Relaxed structures from a DFT study of one H2 molecule in organosilicate glass (SiCOH) with one methyl group to three Si (modelled as Si30C10O55H30)

They can include metastable forms, forms that only their symmetry keeps from distorting, and reference structures, such as a clean host or a free molecule. Many lattices were held, and may come from another functional. Learned potentials proposed many of the starting structures, and made any amorphous part.

A cell of the film with one added H2 (10 C, 32 H, 55 O and 30 Si atoms), relaxed in r2SCAN+rVV10:
127
Lattice="12.0068 0.1741 -0.2064 0.1736 11.9403 -0.0098 -0.2065 -0.0116 12.2432" pbc="T T T"
H 2.803 0.489 0.039
O 8.968 1.967 -0.009
C 11.244 0.262 0.137
H 2.777 9.43 0.052
O 6.776 3.438 0.227
O 8.798 8.678 0.174
O 8.723 11.305 0.245
H 11.9 1.108 0.361
Si 8.369 3.406 0.426
O 6.504 9.993 0.358
Si 3.118 4.955 0.483
H 11.816 11.312 0.626
Si 9.523 0.596 0.663
Si 8.052 9.957 0.825
Si 5.05 9.54 0.913
H 0.44 7.906 0.951
O 3.539 6.276 1.303
H 1.051 7.659 1.301
O 2.473 3.901 1.531
O 5.307 8.14 1.704
O 8.712 3.711 1.963
O 4.574 10.625 2.039
O 9.419 0.75 2.285
H 1.656 0.936 2.283
O 4.382 2.276 2.298
Si 4.523 6.921 2.398
O 8.215 9.861 2.436
O 6.818 1.241 2.738
Si 2.951 2.952 2.753
O 5.622 5.84 2.894
H 11.452 9.036 3.01
C 1.679 1.671 3.094
H 0.678 2.1 3.192
Si 8.301 1.03 3.412
Si 5.385 1.62 3.388
H 11.297 4.15 3.367
H 0.478 10.272 3.522
Si 8.878 3.854 3.566
H 10.474 5.684 3.63
Si 4.788 10.726 3.64
O 3.651 7.446 3.654
C 11.716 9.797 3.75
C 10.494 4.631 3.935
H 10.83 10.411 3.939
O 4.636 0.34 4.036
H 1.913 1.141 4.023
Si 7.807 10.188 3.966
O 3.283 3.825 4.112
O 6.197 10.067 4.102
O 8.722 2.357 4.218
O 7.649 4.708 4.156
Si 6.393 5.673 4.312
O 3.58 9.986 4.409
O 8.352 11.669 4.362
O 5.568 2.645 4.627
O 6.947 7.091 4.803
H 11.096 2.117 4.888
Si 3.351 8.446 4.886
H 11.828 0.513 5.045
H 10.75 4.597 4.996
O 8.471 9.168 5.025
Si 4.49 3.716 5.207
O 1.827 8.278 5.346
O 5.307 5.101 5.384
Si 0.322 8.862 5.511
C 11.239 1.275 5.564
O 11.427 7.755 5.743
H 10.257 0.847 5.786
Si 7.814 7.938 5.859
O 4.34 8.125 6.107
O 9.007 7.09 6.534
O 3.929 3.265 6.647
O 0.311 9.99 6.694
Si 10.578 7.057 6.917
O 1.558 2.207 6.953
O 6.812 8.443 7.011
O 3.681 0.64 7.075
O 11.011 5.503 7.114
Si 0.088 1.596 7.303
Si 3.098 2.125 7.423
Si 5.237 8.632 7.361
O 5.042 10.24 7.576
O 11.296 2.946 7.904
O 2.502 10.523 8.065
Si 0.89 10.629 8.06
Si 3.932 11.291 8.056
O 0.275 0.247 8.235
O 10.825 7.879 8.291
Si 11.169 4.482 8.374
H 4.787 6.58 8.557
H 8.25 9.289 8.695
C 4.731 7.641 8.819
O 3.218 2.336 9.026
H 5.287 4.322 9.026
H 3.69 7.863 9.079
O 9.863 4.667 9.331
O 0.336 9.762 9.311
H 6.906 3.72 9.404
O 0.474 4.762 9.44
Si 11.646 8.544 9.525
O 4.269 11.853 9.545
H 5.355 7.807 9.701
C 8.02 9.489 9.742
C 6.059 4.293 9.802
H 6.943 9.371 9.88
H 6.407 5.314 9.987
H 8.256 10.537 9.954
O 0.752 7.296 10.235
Si 3.656 1.331 10.256
O 8.849 6.832 10.531
Si 9.659 5.449 10.746
Si 0.561 5.754 10.73
O 10.592 8.829 10.713
H 1.444 0.514 10.931
Si 9.009 8.424 10.858
O 4.927 1.976 11.017
H 3.652 10.153 11.095
Si 5.419 3.499 11.332
O 11.152 5.785 11.32
H 3.652 8.399 11.35
H 11.247 12.01 11.291
C 2.261 1.058 11.415
O 1.786 5.345 11.656
H 1.864 2.011 11.78
O 8.852 4.527 11.762
O 4.165 4.332 11.943
C 3.571 9.367 11.851

A cell of the film with one added H2 (10 C, 32 H, 55 O and 30 Si atoms), relaxed in r2SCAN+rVV10:
127
Lattice="12.0068 0.1741 -0.2064 0.1736 11.9403 -0.0098 -0.2065 -0.0116 12.2432" pbc="T T T"
O 8.968 1.982 0.037
H 2.822 0.519 0.105
H 2.785 9.448 0.135
C 11.236 0.269 0.154
O 8.845 8.692 0.219
O 6.783 3.457 0.277
O 8.713 11.319 0.292
H 11.901 1.102 0.401
O 6.524 9.947 0.397
Si 8.376 3.423 0.477
Si 3.128 4.957 0.554
H 11.802 11.3 0.613
Si 9.522 0.606 0.699
Si 8.071 9.955 0.868
Si 5.068 9.531 0.971
O 3.546 6.271 1.386
O 2.487 3.891 1.592
O 5.31 8.139 1.779
O 8.724 3.724 2.013
O 4.622 10.638 2.088
O 9.436 0.755 2.323
H 1.659 0.944 2.356
O 4.4 2.277 2.362
Si 4.537 6.915 2.474
O 8.234 9.862 2.479
O 6.836 1.245 2.795
Si 2.969 2.953 2.819
O 5.647 5.842 2.961
H 11.602 8.997 3.026
C 1.702 1.672 3.174
H 0.704 2.102 3.297
H 11.317 4.156 3.414
Si 8.324 1.031 3.457
Si 5.406 1.624 3.451
Si 8.898 3.857 3.617
H 0.523 10.29 3.602
H 10.492 5.688 3.688
O 3.675 7.432 3.739
Si 4.821 10.728 3.692
C 11.779 9.767 3.785
H 10.85 10.325 3.928
C 10.515 4.633 3.986
Si 7.836 10.187 4.012
O 4.664 0.34 4.097
H 1.953 1.132 4.093
O 3.305 3.837 4.17
O 7.672 4.706 4.218
O 6.227 10.067 4.162
O 8.748 2.357 4.263
Si 6.418 5.674 4.379
O 3.608 9.986 4.449
O 8.382 11.669 4.406
O 5.583 2.648 4.692
O 6.975 7.091 4.875
H 11.096 2.117 4.957
H 10.773 4.594 5.046
Si 3.39 8.454 4.955
H 11.819 0.507 5.105
O 8.507 9.165 5.065
Si 4.508 3.725 5.269
O 1.871 8.287 5.434
O 5.331 5.106 5.451
C 11.239 1.272 5.63
Si 0.357 8.856 5.567
O 11.469 7.741 5.794
H 10.256 0.851 5.859
Si 7.85 7.946 5.917
O 4.389 8.152 6.171
O 9.044 7.101 6.593
O 3.941 3.279 6.707
O 0.32 9.992 6.742
H 2.138 6.169 6.938
O 1.572 2.198 6.99
Si 10.616 7.052 6.972
O 3.716 0.659 7.13
O 6.858 8.468 7.07
O 11.036 5.494 7.175
Si 0.105 1.591 7.359
Si 5.284 8.661 7.425
Si 3.109 2.133 7.474
H 2.233 5.657 7.471
O 5.087 10.269 7.639
O 11.322 2.939 7.971
O 2.535 10.528 8.08
Si 0.922 10.627 8.102
Si 3.959 11.308 8.107
O 0.301 0.242 8.29
O 10.873 7.876 8.342
Si 11.191 4.476 8.437
H 4.838 6.621 8.654
H 8.283 9.292 8.739
C 4.774 7.687 8.892
O 3.205 2.347 9.078
H 5.295 4.355 9.078
H 3.727 7.906 9.133
O 9.882 4.666 9.39
O 0.392 9.753 9.358
H 6.913 3.753 9.456
O 0.492 4.751 9.51
Si 11.692 8.542 9.576
O 4.263 11.867 9.603
H 5.386 7.879 9.777
C 8.081 9.519 9.786
C 6.066 4.323 9.855
H 7.002 9.452 9.945
H 6.413 5.344 10.045
H 8.367 10.559 9.974
Si 3.654 1.35 10.309
O 0.791 7.291 10.295
O 8.877 6.848 10.572
Si 9.676 5.46 10.799
Si 0.581 5.752 10.792
O 10.637 8.835 10.758
Si 9.053 8.439 10.902
H 1.453 0.523 11.005
O 4.93 2.005 11.054
H 3.658 10.147 11.162
H 11.234 12.051 11.302
Si 5.426 3.523 11.382
O 11.167 5.796 11.375
H 3.634 8.395 11.427
C 2.268 1.078 11.479
O 1.795 5.348 11.732
H 1.866 2.031 11.84
O 8.859 4.548 11.816
C 3.573 9.367 11.923
O 4.176 4.351 12.004

A cell of the film with one added H2 (10 C, 32 H, 55 O and 30 Si atoms), relaxed in r2SCAN+rVV10:
127
Lattice="12.0068 0.1741 -0.2064 0.1736 11.9403 -0.0098 -0.2065 -0.0116 12.2432" pbc="T T T"
H 2.734 0.491 0.031
O 8.889 1.959 -0.046
C 11.165 0.261 0.076
H 2.735 9.413 0.067
O 6.72 3.456 0.178
O 8.812 8.666 0.166
O 8.646 11.293 0.228
H 11.82 1.106 0.302
O 6.479 9.885 0.336
Si 8.31 3.407 0.388
Si 3.09 4.955 0.459
H 11.745 11.306 0.55
Si 9.45 0.589 0.625
Si 8.023 9.923 0.812
Si 5.011 9.542 0.925
O 3.529 6.279 1.266
O 2.461 3.905 1.518
O 5.191 8.2 1.825
O 8.648 3.706 1.928
O 4.605 10.71 1.996
O 9.363 0.749 2.247
H 1.588 0.966 2.272
O 4.34 2.261 2.311
Si 4.451 6.908 2.422
O 8.184 9.842 2.423
Si 2.915 2.959 2.749
O 6.763 1.221 2.752
O 5.58 5.846 2.891
H 11.564 8.996 2.944
C 1.624 1.697 3.087
H 0.629 2.141 3.188
H 11.25 4.156 3.327
Si 8.261 1.021 3.391
Si 5.333 1.603 3.408
Si 8.83 3.849 3.53
H 0.489 10.286 3.524
H 10.419 5.687 3.594
Si 4.766 10.724 3.609
O 3.541 7.341 3.688
C 11.735 9.769 3.701
H 10.807 10.333 3.829
C 10.444 4.633 3.894
H 1.85 1.16 4.014
Si 7.782 10.181 3.953
O 4.58 0.325 4.061
O 3.248 3.835 4.106
O 7.604 4.696 4.131
O 6.173 10.075 4.095
O 8.688 2.352 4.186
Si 6.356 5.669 4.304
O 3.549 9.927 4.303
O 8.342 11.658 4.342
O 5.517 2.632 4.644
O 6.921 7.082 4.8
H 11.045 2.114 4.874
Si 3.311 8.418 4.871
H 11.771 0.506 5.025
H 10.7 4.597 4.955
O 8.446 9.16 5.011
Si 4.448 3.721 5.209
O 5.276 5.099 5.382
O 1.804 8.3 5.395
C 11.186 1.269 5.548
Si 0.286 8.861 5.495
O 11.386 7.75 5.707
H 10.204 0.844 5.772
Si 7.787 7.935 5.851
O 4.335 8.141 6.073
O 8.978 7.085 6.529
O 3.872 3.288 6.649
O 0.228 9.998 6.669
O 1.514 2.191 6.922
Si 10.553 7.051 6.892
O 6.79 8.452 7.002
O 3.663 0.659 7.06
O 10.991 5.496 7.09
Si 0.044 1.588 7.283
Si 5.213 8.648 7.339
Si 3.049 2.13 7.41
O 5.013 10.256 7.552
O 11.26 2.94 7.887
O 2.46 10.528 7.981
Si 0.847 10.628 8.023
Si 3.889 11.298 8.025
O 0.229 0.242 8.221
O 10.814 7.874 8.263
Si 11.139 4.477 8.352
H 4.742 6.603 8.55
H 8.211 9.296 8.691
C 4.692 7.667 8.799
O 3.145 2.331 9.016
H 5.219 4.269 8.959
H 3.652 7.9 9.054
H 6.819 3.618 9.325
O 9.83 4.668 9.304
O 0.333 9.75 9.283
O 0.442 4.749 9.425
Si 11.631 8.539 9.498
O 4.186 11.84 9.53
C 6.003 4.232 9.722
H 5.314 7.84 9.681
C 7.987 9.489 9.742
H 6.391 5.244 9.874
H 6.913 9.354 9.889
H 8.211 10.539 9.955
Si 3.584 1.322 10.242
O 0.728 7.286 10.217
O 8.828 6.835 10.504
Si 9.625 5.446 10.72
Si 0.527 5.745 10.711
O 10.574 8.834 10.679
Si 8.996 8.425 10.84
H 1.369 0.522 10.927
O 4.863 1.963 10.996
H 3.612 10.124 11.102
H 11.158 12.021 11.227
Si 5.364 3.49 11.28
O 11.117 5.779 11.298
C 2.192 1.06 11.407
H 3.615 8.374 11.379
O 8.812 4.525 11.732
O 1.741 5.345 11.652
H 1.805 2.018 11.772
H 5.838 6.618 11.817
O 4.115 4.335 11.883
C 3.53 9.348 11.868
H 6.528 6.681 12.09

A cell of the film with one added H2 (10 C, 32 H, 55 O and 30 Si atoms), relaxed in r2SCAN+rVV10:
127
Lattice="11.9281 0.253 0.5191 0.2599 12.0237 -0.0703 0.5195 -0.0606 11.5323" pbc="T T T"
O 7.925 9.695 0.293
O 10.496 1.767 0.447
Si 4.708 11.125 0.399
O 6.224 11.7 0.373
C 0.603 9.74 0.464
O 1.028 1.053 0.628
H 11.843 10.756 0.603
H 12.073 9.011 0.817
O 3.473 0.21 1.084
O 5.119 7.226 1.203
O 8.595 7.359 1.158
O 4.299 3.025 1.349
Si 9.083 5.817 1.251
O 4.635 9.792 1.297
O 12.02 3.743 1.4
H 6.905 4.737 1.51
Si 12.006 5.352 1.625
Si 8.175 8.832 1.639
Si 2.074 0.618 1.776
O 10.511 5.801 2.042
H 8.211 3.703 2.106
C 7.848 4.736 2.066
Si 5.235 8.543 2.129
H 10.046 0.558 2.324
O 1.094 5.506 2.272
Si 0.973 9.972 2.251
O 6.794 8.781 2.49
O 9.325 9.509 2.523
O 1.722 11.406 2.533
O 2.387 1.859 2.764
Si 3.664 2.875 2.835
O 1.937 8.783 2.767
H 8.409 0.499 2.964
H 7.639 5.068 3.088
C 9.455 0.28 3.198
H 6.15 11.472 3.235
O 3.157 4.302 3.367
O 4.416 8.308 3.487
Si 9.971 10.549 3.593
Si 1.876 5.258 3.679
O 11.56 10.211 3.687
H 4.463 11.268 3.743
O 4.797 2.302 3.81
H 9.761 0.92 4.035
Si 2.858 8.22 3.98
C 5.469 11.524 4.093
O 2.458 6.668 4.22
H 0.42 3.518 4.606
H 7.606 1.733 4.686
H 5.781 10.757 4.812
Si 5.243 1.182 4.917
C 0.788 4.492 4.946
O 9.317 10.268 5.044
H 5.406 6.443 5.086
H 4.479 4.957 5.325
H 2.741 10.274 5.301
H 6.244 4.905 5.354
C 6.912 1.669 5.529
C 2.711 9.201 5.521
H 0.394 0.512 5.634
C 5.372 5.501 5.643
H 11.852 5.379 5.688
H 1.339 4.336 5.881
H 6.9 2.649 6.013
H 11.615 8.591 6.007
O 4.122 1.222 6.127
H 1.796 8.992 6.082
H 7.323 0.949 6.246
H 3.56 8.974 6.173
H 10.219 7.615 6.477
Si 9.698 9.984 6.592
C 0.463 0.603 6.724
C 10.793 8.515 6.726
H 0.874 1.587 6.958
H 1.431 11.87 7.009
O 8.269 9.714 7.317
O 10.332 11.314 7.265
Si 5.397 5.788 7.443
Si 3.968 1.306 7.718
O 9.773 1.907 7.742
H 11.21 8.379 7.727
O 6.849 6.411 7.871
O 4.223 6.819 7.918
Si 10.744 0.599 7.995
O 2.838 2.406 8.098
O 5.869 10.431 8.059
O 5.203 4.389 8.282
O 3.745 11.906 8.267
O 5.381 1.757 8.39
O 7.575 3.268 8.382
Si 7.324 9.944 8.575
O 3.531 9.284 8.654
Si 9.109 2.96 8.774
O 9.957 4.34 8.785
Si 6.052 3.146 8.89
Si 4.464 10.589 8.858
O 1.986 4.674 9.06
Si 3.526 7.718 9.068
O 9.04 6.758 9.306
Si 7.447 6.99 9.257
O 1.984 7.271 9.275
Si 2.312 3.14 9.428
O 7.117 8.56 9.383
O 11.615 6.262 9.53
O 10.802 0.407 9.633
O 7.945 11.017 9.621
Si 10.133 5.643 9.729
Si 1.166 5.935 9.667
H 10.963 9.72 9.905
O 0.963 2.428 9.978
H 10.562 9.116 10.08
O 9.11 2.314 10.261
O 4.753 10.738 10.431
O 5.986 3.186 10.513
O 6.696 6.268 10.504
O 4.352 7.557 10.455
O 3.376 3.002 10.643
Si 10.011 1.114 10.864
Si 8.115 11.094 11.232
O 9.911 5.221 11.27
O 1.049 5.786 11.271
Si 5.303 6.555 11.296
Si 4.688 3.569 11.407
H 2.036 9.722 11.391
Si 0.566 2.091 11.518
O 4.521 5.168 11.501
O 9.325 12.094 11.575

A cell of the film with one added H2 (10 C, 32 H, 55 O and 30 Si atoms), relaxed in r2SCAN+rVV10:
127
Lattice="11.9281 0.253 0.5191 0.2599 12.0237 -0.0703 0.5195 -0.0606 11.5323" pbc="T T T"
Si 4.697 11.113 0.392
O 6.223 11.655 0.381
C 0.608 9.721 0.457
O 1.035 1.058 0.614
H 11.843 10.733 0.596
H 12.085 8.989 0.816
O 3.476 0.208 1.084
Si 9.072 5.804 1.242
O 5.133 7.22 1.194
O 8.557 7.336 1.157
O 4.283 3.024 1.339
O 4.595 9.775 1.279
O 12.007 3.741 1.39
H 6.931 4.647 1.445
Si 11.996 5.35 1.618
Si 8.183 8.826 1.615
Si 2.073 0.616 1.768
C 7.851 4.692 2.037
O 10.501 5.802 2.035
H 8.249 3.674 2.108
Si 5.234 8.545 2.111
Si 0.982 9.96 2.243
H 10.018 0.524 2.343
O 1.084 5.5 2.267
O 6.79 8.826 2.449
O 9.344 9.473 2.508
O 1.714 11.403 2.52
O 2.381 1.854 2.763
Si 3.656 2.872 2.828
O 1.96 8.786 2.761
H 8.388 0.44 2.999
H 7.59 5.034 3.043
C 9.44 0.233 3.222
H 6.135 11.464 3.23
O 3.147 4.297 3.365
O 4.435 8.297 3.479
Si 9.98 10.499 3.596
Si 1.87 5.258 3.673
O 11.573 10.184 3.683
H 4.449 11.268 3.742
O 4.795 2.301 3.797
Si 2.876 8.215 3.973
H 9.745 0.872 4.06
C 5.457 11.521 4.088
O 2.463 6.666 4.208
H 8.781 6.856 4.531
H 0.407 3.529 4.612
H 8.278 7.4 4.62
H 7.6 1.734 4.681
H 5.767 10.756 4.809
Si 5.236 1.182 4.908
C 0.78 4.503 4.946
O 9.332 10.173 5.04
H 5.405 6.442 5.078
H 4.479 4.956 5.322
H 2.757 10.267 5.299
H 6.245 4.907 5.351
C 6.905 1.667 5.523
C 2.746 9.193 5.518
H 0.384 0.473 5.625
C 5.371 5.502 5.638
H 11.847 5.396 5.686
H 1.332 4.349 5.88
H 6.891 2.647 6.008
O 4.113 1.229 6.115
H 1.847 8.971 6.1
H 7.316 0.948 6.24
H 11.676 8.655 6.15
H 3.611 8.977 6.151
Si 9.686 9.992 6.609
C 0.449 0.558 6.716
H 10.341 7.647 6.725
C 10.857 8.601 6.875
H 0.895 1.526 6.955
H 1.386 11.8 7.005
O 10.235 11.387 7.22
O 8.252 9.693 7.314
Si 5.399 5.794 7.438
Si 3.957 1.315 7.706
O 9.794 1.962 7.732
O 6.852 6.417 7.862
O 4.226 6.828 7.914
H 11.281 8.595 7.884
Si 10.716 0.619 7.977
O 5.857 10.448 8.045
O 2.826 2.414 8.084
O 5.199 4.398 8.281
O 3.732 11.915 8.256
O 5.371 1.765 8.379
O 7.569 3.273 8.379
O 3.527 9.289 8.65
Si 7.304 9.944 8.567
Si 9.112 2.997 8.766
O 9.936 4.389 8.763
Si 4.453 10.6 8.847
Si 6.046 3.151 8.884
O 1.968 4.679 9.048
Si 3.528 7.724 9.066
O 9.033 6.799 9.312
Si 7.436 7.003 9.251
O 1.986 7.275 9.275
Si 2.3 3.146 9.415
O 7.075 8.567 9.38
O 11.609 6.293 9.528
O 10.767 0.405 9.612
O 7.937 11.014 9.61
Si 10.125 5.679 9.723
Si 1.16 5.944 9.662
O 0.953 2.428 9.967
O 9.13 2.353 10.255
O 4.745 10.753 10.419
O 5.977 3.184 10.508
O 6.69 6.261 10.489
O 4.351 7.56 10.454
O 3.366 3.01 10.628
Si 10.001 1.127 10.85
Si 8.118 11.087 11.22
O 9.91 5.23 11.257
O 1.044 5.786 11.266
Si 5.302 6.554 11.289
Si 4.677 3.571 11.397
H 2.04 9.707 11.382
O 4.515 5.17 11.496
O 9.295 12.125 11.56
O 8.506 9.632 11.792
O 11.018 1.688 11.972
Si 12.49 2.341 12.027

A cell of the film with one added H2 (10 C, 32 H, 55 O and 30 Si atoms), relaxed in r2SCAN+rVV10:
127
Lattice="11.9281 0.253 0.5191 0.2599 12.0237 -0.0703 0.5195 -0.0606 11.5323" pbc="T T T"
C 0.613 9.721 0.446
Si 4.708 11.11 0.393
O 6.235 11.651 0.374
O 1.052 1.044 0.601
H 11.852 10.736 0.584
H 12.086 8.991 0.804
O 3.494 0.208 1.09
O 5.142 7.216 1.193
O 8.571 7.328 1.171
O 4.277 3.032 1.345
Si 9.076 5.792 1.251
O 4.608 9.773 1.281
O 12.013 3.722 1.39
H 6.914 4.677 1.499
Si 12.001 5.33 1.62
Si 8.185 8.819 1.617
Si 2.084 0.61 1.764
O 10.507 5.78 2.038
H 8.232 3.667 2.108
C 7.853 4.694 2.061
Si 5.239 8.539 2.113
Si 0.985 9.958 2.232
H 10.022 0.542 2.344
O 1.088 5.483 2.268
O 6.796 8.814 2.457
O 9.343 9.483 2.5
O 1.725 11.396 2.512
O 2.38 1.849 2.759
Si 3.653 2.869 2.833
O 1.957 8.777 2.751
H 8.391 0.453 2.999
H 7.632 5.027 3.08
C 9.443 0.245 3.221
H 6.176 11.468 3.242
O 3.142 4.287 3.384
O 4.432 8.291 3.476
Si 9.983 10.509 3.586
Si 1.866 5.253 3.681
O 11.575 10.189 3.671
H 4.49 11.259 3.747
O 4.795 2.293 3.795
Si 2.872 8.212 3.967
H 9.746 0.878 4.064
C 5.494 11.522 4.098
O 2.458 6.665 4.207
H 0.379 3.545 4.625
H 7.605 1.78 4.678
H 5.808 10.762 4.822
Si 5.252 1.186 4.911
C 0.771 4.513 4.957
O 9.336 10.184 5.031
H 5.401 6.436 5.082
H 6.186 4.869 5.34
H 4.425 4.985 5.335
H 2.757 10.268 5.287
C 6.914 1.699 5.522
C 2.736 9.195 5.508
H 0.387 0.502 5.619
H 9.099 4.938 5.609
C 5.34 5.496 5.64
H 11.851 5.419 5.705
H 1.325 4.347 5.889
H 6.886 2.679 6.008
O 4.129 1.223 6.119
H 8.684 5.321 6.096
H 11.665 8.615 6.145
H 1.83 8.983 6.082
H 7.34 0.987 6.237
H 3.594 8.975 6.15
H 10.286 7.617 6.623
Si 9.69 9.977 6.596
C 0.453 0.582 6.711
C 10.82 8.549 6.837
H 0.878 1.558 6.955
H 1.408 11.836 6.992
O 10.278 11.349 7.222
O 8.25 9.704 7.298
Si 5.39 5.783 7.44
Si 3.967 1.307 7.709
O 9.779 1.927 7.733
O 6.85 6.402 7.852
O 4.224 6.819 7.926
H 11.207 8.484 7.859
Si 10.727 0.602 7.975
O 5.858 10.436 8.05
O 2.837 2.408 8.084
O 5.2 4.386 8.281
O 3.736 11.909 8.256
O 5.379 1.755 8.388
O 7.574 3.27 8.392
Si 7.31 9.937 8.559
O 3.524 9.284 8.652
Si 9.114 2.97 8.773
O 9.959 4.35 8.78
Si 6.049 3.144 8.892
Si 4.454 10.593 8.851
O 1.972 4.673 9.041
Si 3.525 7.72 9.073
Si 7.44 6.986 9.241
O 9.033 6.762 9.297
O 1.984 7.268 9.284
Si 2.304 3.14 9.412
O 7.095 8.553 9.365
O 11.609 6.277 9.535
O 10.784 0.388 9.609
O 7.946 11.002 9.605
Si 10.128 5.652 9.727
Si 1.162 5.932 9.665
O 0.958 2.421 9.962
O 9.127 2.317 10.258
O 4.746 10.748 10.423
O 5.977 3.182 10.515
O 6.687 6.257 10.482
O 4.352 7.566 10.46
O 3.366 3.009 10.63
Si 10.013 1.101 10.85
Si 8.126 11.069 11.215
O 9.902 5.217 11.263
O 1.049 5.766 11.268
Si 5.304 6.553 11.288
Si 4.675 3.572 11.401
H 2.046 9.703 11.373
Si 0.572 2.073 11.502
O 4.512 5.172 11.493
O 9.317 12.09 11.561
O 8.495 9.608 11.786
O 11.03 1.669 11.967

A cell of the film with one added H2 (10 C, 32 H, 55 O and 30 Si atoms), relaxed in r2SCAN+rVV10:
127
Lattice="11.9281 0.253 0.5191 0.2599 12.0237 -0.0703 0.5195 -0.0606 11.5323" pbc="T T T"
Si 4.694 11.116 0.394
O 6.219 11.663 0.377
C 0.611 9.737 0.481
O 1.023 1.053 0.627
H 11.852 10.753 0.618
H 12.082 9.008 0.833
O 3.471 0.207 1.086
Si 9.09 5.82 1.243
O 5.133 7.22 1.198
O 8.587 7.357 1.162
O 4.301 3.023 1.336
O 4.601 9.776 1.279
O 12.028 3.748 1.394
H 6.925 4.712 1.491
Si 12.014 5.357 1.618
Si 8.191 8.841 1.621
Si 2.071 0.621 1.776
O 10.519 5.808 2.034
H 8.241 3.694 2.09
C 7.865 4.723 2.051
Si 5.237 8.546 2.112
H 10.06 0.543 2.313
O 1.103 5.512 2.264
Si 0.98 9.974 2.267
O 6.794 8.821 2.449
O 9.338 9.499 2.525
O 1.719 11.414 2.543
O 2.388 1.866 2.757
Si 3.67 2.876 2.823
O 1.951 8.793 2.785
H 8.423 0.494 2.951
H 7.648 5.049 3.073
C 9.468 0.273 3.188
H 6.145 11.458 3.234
O 3.167 4.305 3.357
O 4.435 8.303 3.48
Si 9.979 10.543 3.594
Si 1.886 5.26 3.67
O 11.567 10.206 3.702
H 4.453 11.268 3.73
O 4.803 2.299 3.796
H 9.774 0.916 4.022
Si 2.88 8.218 3.984
C 5.458 11.518 4.086
O 2.474 6.667 4.216
H 0.425 3.522 4.593
H 7.611 1.699 4.687
H 5.76 10.752 4.81
Si 5.239 1.178 4.906
C 0.796 4.494 4.935
O 9.312 10.267 5.04
H 5.437 6.448 5.076
H 6.259 4.902 5.349
H 4.495 4.972 5.31
H 2.769 10.264 5.317
C 6.91 1.653 5.525
C 2.749 9.19 5.533
H 0.384 0.479 5.631
C 5.391 5.507 5.633
H 11.862 5.384 5.678
H 1.345 4.333 5.87
H 6.905 2.64 5.997
O 4.114 1.227 6.112
H 11.662 8.653 6.108
H 1.843 8.973 6.106
H 3.608 8.965 6.172
H 7.306 0.938 6.254
H 10.248 7.646 6.447
Si 9.681 10.001 6.593
C 0.452 0.578 6.72
C 10.789 8.546 6.76
H 0.884 1.555 6.947
H 1.401 11.833 7.015
O 8.249 9.711 7.306
O 10.279 11.348 7.262
Si 5.411 5.793 7.433
Si 3.961 1.31 7.703
O 9.784 1.945 7.732
H 11.132 8.392 7.786
O 6.863 6.414 7.866
O 4.24 6.829 7.906
Si 10.726 0.617 7.988
O 2.832 2.409 8.086
O 5.86 10.448 8.054
O 5.203 4.395 8.27
O 3.733 11.912 8.253
O 5.376 1.761 8.373
O 7.572 3.277 8.365
O 3.531 9.285 8.65
Si 7.311 9.95 8.568
Si 9.11 2.994 8.761
O 9.945 4.38 8.764
Si 4.453 10.598 8.85
Si 6.05 3.149 8.875
H 0.619 9.386 8.887
O 1.979 4.672 9.049
Si 3.542 7.719 9.062
O 9.047 6.796 9.307
Si 7.451 7.003 9.252
O 2.002 7.265 9.268
Si 2.309 3.139 9.419
O 7.095 8.568 9.378
O 11.622 6.285 9.522
H 12.047 10.177 9.536
O 10.775 0.43 9.627
O 7.945 11.019 9.611
Si 10.136 5.674 9.72
Si 1.171 5.938 9.659
O 0.963 2.424 9.973
O 9.116 2.361 10.254
O 4.366 7.558 10.449
O 4.737 10.753 10.423
O 5.986 3.182 10.498
O 6.707 6.267 10.496
O 3.377 3.004 10.631
Si 9.997 1.147 10.859
Si 8.119 11.098 11.222
O 9.92 5.238 11.258
O 1.057 5.79 11.263
Si 5.315 6.553 11.289
Si 4.691 3.568 11.394
H 2.043 9.72 11.407
Si 0.565 2.094 11.515
O 4.529 5.168 11.49
O 9.293 12.141 11.565
O 8.512 9.647 11.799
O 11.01 1.719 11.977
